Relaxed surfaces of Hf2BBi (P63/mmc)

Miller indices refer to the conventional cell with roughly a = 3.5 Å, c = 14.5 Å. A slab's termination, or an adsorbate's site, needn't be the most stable one. Unless it was free, the lattice is the bulk crystal's, which may come from another functional.

A (0001) slab with Bi beyond the crystal's formula (B2Bi3Hf4), relaxed in r2SCAN:
9
Lattice="3.5224 0 0 -1.7612 3.0505 0 0 0 29.2993" pbc="T T F"
Bi 0 2.034 7.347
Hf 1.761 1.017 9.824
B 0 0 11.088
Hf 0 2.034 12.291
Bi 1.761 1.017 14.65
Hf 0 2.034 17.008
B 0 0 18.211
Hf 1.761 1.017 19.476
Bi 0 2.034 21.952
